Relaxed point defects in TiSO5 (Pnma)

Each is one defect in a periodic cell, named by the atoms that it adds and removes. Nearby atoms may have rearranged, and its site needn't be the most stable one. Unless it was free, the lattice is the bulk crystal's, which may come from another functional.

O in place of one S atom (O41S7Ti8, charge +5, atomic moments summing to 2.5 μB), loosely relaxed in r2SCAN:
56
Lattice="-7.2613 -6.401 0 7.2613 -6.401 0 0 -6.401 7.319" pbc="T T T"
O -5.204 -7.948 0.095
O -2.145 -4.692 0.062
O -0.367 -1.557 0.087
O 1.831 -11.232 0.281
S 0.87 -8.027 0.851
S 0.847 -1.574 0.945
O 2.731 -4.741 1.212
O 2.669 -11.212 1.298
O 0.887 -6.808 1.647
O -1.007 -11.191 1.692
O 0.854 -9.183 1.74
O 0.84 -13.208 1.832
Ti 1.031 -4.793 1.782
O 0.848 -2.777 1.782
Ti -2.853 -11.183 1.896
Ti 0.743 -11.193 1.944
O -2.74 -9.165 1.907
O -2.729 -6.786 1.918
O 4.528 -9.194 1.99
O 4.383 -6.818 1.992
Ti -2.467 -4.792 2.02
O -0.83 -4.802 2.461
S -2.72 -7.981 2.762
S 4.413 -8.007 2.831
O 3.178 -8.098 3.636
O -3.935 -7.979 3.623
O -1.505 -7.986 3.614
O 1.618 -4.842 3.695
O -1.674 -14.328 3.754
O -3.211 -11.168 3.756
O 3.767 -11.239 3.783
O 1.32 -11.134 3.776
O 0.786 -14.905 4.489
S -4.463 -11.217 4.583
S 2.552 -11.218 4.612
O 0.098 -15.847 4.888
O 0.846 -7.851 4.987
O -0.929 -5.833 5.338
O 2.451 -12.454 5.406
O -4.41 -12.405 5.417
O -4.471 -10.013 5.415
O 2.576 -10.067 5.516
Ti -0.867 -8.024 5.486
Ti 2.545 -8.038 5.509
Ti 2.965 -14.39 5.557
O -1.048 -12.286 5.609
O -1.011 -9.961 5.571
Ti -1.334 -14.155 5.669
O 5.563 -11.494 6.092
O -2.696 -7.816 6.059
O -2.877 -14.508 6.202
S -0.975 -11.097 6.494
O 5.121 -12.053 7.142
O 0.287 -11.124 7.23
O -0.347 -14.458 7.311
O 2.047 -14.492 7.282
